Relaxed crystal structures

MnVO4 (Imma), relaxed in r2SCAN+U+rVV10:
{"group": "Imma", "cell": {"a": 5.77, "b": 6.191, "c": 6.978}, "sites": [["Mn", "4c", 0.25, 0.25, 0.25], ["V", "4e", 0, 0.25, 0.7096], ["O", "8h", 0, 0.0484, 0.239], ["O", "8i", 0.2348, 0.25, 0.567]]}

MnVO4 (Cmcm), relaxed in r2SCAN+U+rVV10:
{"group": "Cmcm", "cell": {"a": 5.603, "b": 8.487, "c": 5.856}, "sites": [["Mn", "4a", 0, 0, 0], ["V", "4c", 0, 0.3655, 0.25], ["O", "8f", 0, 0.2525, 0.0248], ["O", "8g", 0.2722, 0.4843, 0.25]]}

In2V2O7 (Pnma), relaxed in r2SCAN+U+rVV10:
{"group": "Pnma", "cell": {"a": 7.057, "b": 6.9, "c": 9.764}, "sites": [["In", "4a", 0, 0, 0], ["In", "4c", 0.2447, 0.25, 0.2374], ["V", "4b", 0, 0, 0.5], ["V", "4c", 0.2674, 0.25, 0.7448], ["O", "4c", 0.0464, 0.25, 0.8438], ["O", "4c", 0.4424, 0.25, 0.0639], ["O", "4c", 0.4834, 0.25, 0.37], ["O", "8d", 0.1541, 0.5216, 0.3394], ["O", "8d", 0.2321, 0.0622, 0.5982]]}

VB2O4 (C2/c), relaxed in r2SCAN+U+rVV10:
{"group": "C2/c", "cell": {"a": 9.546, "b": 5.559, "c": 4.434, "beta": 108.69}, "sites": [["V", "4e", 0, 0.1402, 0.25], ["B", "8f", 0.1861, 0.3928, 0.8744], ["O", "8f", 0.1385, 0.4121, 0.5321], ["O", "8f", 0.148, 0.1505, 0.9798]]}

VB2O4 (P21/c), relaxed in r2SCAN+U+rVV10:
{"group": "P2_1/c", "cell": {"a": 7.236, "b": 7.406, "c": 8.709, "beta": 95.64}, "sites": [["V", "4e", 0.5202, 0.2432, 0.8693], ["V", "4e", 0.9554, 0.261, 0.8889], ["B", "4e", 0.3033, 0.3982, 0.1267], ["B", "4e", 0.3192, 0.5979, 0.8813], ["B", "4e", 0.1788, 0.423, 0.6472], ["B", "4e", 0.1989, 0.5651, 0.3674], ["O", "4e", 0.1663, 0.2562, 0.0826], ["O", "4e", 0.2574, 0.5644, 0.0383], ["O", "4e", 0.3066, 0.4352, 0.7887], ["O", "4e", 0.2416, 0.5656, 0.5365], ["O", "4e", 0.3197, 0.4427, 0.2927], ["O", "4e", 0.2147, 0.7478, 0.8115], ["O", "4e", 0.4869, 0.3291, 0.0948], ["O", "4e", -0.0068, 0.4885, 0.6847]]}
